Relaxed crystal structures

ZrCd7Sb16 (C2), relaxed in r2SCAN+rVV10:
{"group": "C2", "cell": {"a": 15.663, "b": 12.178, "c": 9.866, "beta": 128.23}, "sites": [["Zr", "2a", 0, 0, 0], ["Cd", "2b", 0, 0.0076, 0.5], ["Cd", "4c", 0.0015, 0.5108, 0.2295], ["Cd", "4c", 0.2311, 0.2641, 0.8567], ["Cd", "4c", 0.2393, 0.7608, 0.6187], ["Sb", "4c", 0.1274, 0.9074, 0.8399], ["Sb", "4c", 0.1285, 0.4086, 0.5655], ["Sb", "4c", 0.1292, 0.6172, 0.6941], ["Sb", "4c", 0.1331, 0.1155, 0.4289], ["Sb", "4c", 0.1483, 0.1215, 0.9811], ["Sb", "4c", 0.153, 0.9018, 0.3306], ["Sb", "4c", 0.1622, 0.6162, 0.2258], ["Sb", "4c", 0.1625, 0.4102, 0.0929]]}

CuCd8Sb15 (P1), relaxed in r2SCAN+rVV10:
{"group": "P1", "cell": {"a": 10.352, "b": 9.584, "c": 9.644, "alpha": 117.83, "beta": 75.14, "gamma": 75.53}, "sites": [["Cd", "1a", 0, 0, 0], ["Cd", "1a", 0.3831, 0.3736, 0.3572], ["Cd", "1a", 0.4536, 0.7832, 0.3035], ["Cd", "1a", -0.0156, 0.1468, 0.6552], ["Cd", "1a", -0.0375, 0.4992, 0.5129], ["Cd", "1a", 0.5094, 0.8771, 0.8959], ["Cd", "1a", 0.496, 0.2353, 0.7361], ["Cd", "1a", -0.0002, 0.6296, 0.1224], ["Cu", "1a", 0.3039, 0.111, 0.3572], ["Sb", "1a", 0.7383, 0.4357, 0.4146], ["Sb", "1a", 0.5627, 0.7854, 0.5443], ["Sb", "1a", 0.2527, 0.6768, 0.698], ["Sb", "1a", 0.9477, 0.8369, 0.5831], ["Sb", "1a", 0.2599, 0.1752, 0.6542], ["Sb", "1a", 0.0669, 0.5209, 0.7708], ["Sb", "1a", 0.7341, 0.4581, 0.9664], ["Sb", "1a", 0.4527, 0.5802, 0.8242], ["Sb", "1a", 0.7549, 0.955, 0.9251], ["Sb", "1a", 0.5617, 0.2857, 0.0228], ["Sb", "1a", 0.2429, 0.189, 0.1582], ["Sb", "1a", 0.9337, 0.348, 0.0892], ["Sb", "1a", 0.2516, 0.6995, 0.1611], ["Sb", "1a", 0.0635, 0.0481, 0.2906], ["Sb", "1a", 0.7535, 0.9229, 0.4446]]}

ZrCd7Sb16 (C2), relaxed in r2SCANh:
{"group": "C2", "cell": {"a": 15.835, "b": 12.315, "c": 9.888, "beta": 128.27}, "sites": [["Zr", "2a", 0, 0, 0], ["Cd", "2b", 0, 0.004, 0.5], ["Cd", "4c", 0.0003, 0.5039, 0.2326], ["Cd", "4c", 0.2344, 0.2556, 0.8582], ["Cd", "4c", 0.236, 0.7543, 0.6139], ["Sb", "4c", 0.1323, 0.9034, 0.8401], ["Sb", "4c", 0.1338, 0.4025, 0.57], ["Sb", "4c", 0.1341, 0.6068, 0.6985], ["Sb", "4c", 0.1355, 0.1064, 0.431], ["Sb", "4c", 0.1509, 0.1116, 0.9793], ["Sb", "4c", 0.1524, 0.8979, 0.3281], ["Sb", "4c", 0.1624, 0.6056, 0.2278], ["Sb", "4c", 0.1632, 0.404, 0.0952]]}

HfCd7Sb16 (I222), relaxed in r2SCAN+rVV10:
{"group": "I222", "cell": {"a": 9.837, "b": 12.192, "c": 12.315}, "sites": [["Hf", "2a", 0, 0, 0], ["Cd", "2b", 0.5, 0, 0], ["Cd", "4f", 0.2742, 0, 0.5], ["Cd", "8k", 0.1235, 0.2487, 0.7343], ["Sb", "8k", 0.064, 0.1042, 0.3724], ["Sb", "8k", 0.0675, 0.3975, 0.1647], ["Sb", "8k", 0.1696, 0.1099, 0.1496], ["Sb", "8k", 0.2109, 0.3956, 0.3716]]}

AuCd7Sb16 (I222), relaxed in r2SCAN+rVV10:
{"group": "I222", "cell": {"a": 10.081, "b": 12.118, "c": 12.162}, "sites": [["Au", "2a", 0, 0, 0], ["Cd", "2b", 0.5, 0, 0], ["Cd", "4f", 0.2526, 0, 0.5], ["Cd", "8k", 0.1292, 0.2527, 0.742], ["Sb", "8k", 0.0598, 0.394, 0.1461], ["Sb", "8k", 0.0633, 0.1044, 0.3552], ["Sb", "8k", 0.1779, 0.0985, 0.1416], ["Sb", "8k", 0.1875, 0.3929, 0.3543]]}

AgCd8Sb15 (C2), relaxed in r2SCAN+rVV10:
{"group": "C2", "cell": {"a": 9.934, "b": 17.608, "c": 9.782, "beta": 119.56}, "sites": [["Ag", "2a", 0, 0, 0], ["Cd", "4c", 0.0202, 0.9665, 0.717], ["Cd", "4c", 0.057, 0.6888, 0.2446], ["Cd", "4c", 0.0667, 0.2022, 0.2412], ["Cd", "4c", 0.0859, 0.4373, 0.7642], ["Sb", "2a", 0, 0.4596, 0], ["Sb", "2b", 0, 0.2099, 0.5], ["Sb", "2b", 0, 0.7173, 0.5], ["Sb", "4c", 0.2183, 0.8201, 0.7258], ["Sb", "4c", 0.2257, 0.564, 0.206], ["Sb", "4c", 0.2319, 0.4115, 0.482], ["Sb", "4c", 0.234, 0.3113, 0.7099], ["Sb", "4c", 0.2421, 0.1587, 0.0112], ["Sb", "4c", 0.2426, 0.0629, 0.2527]]}
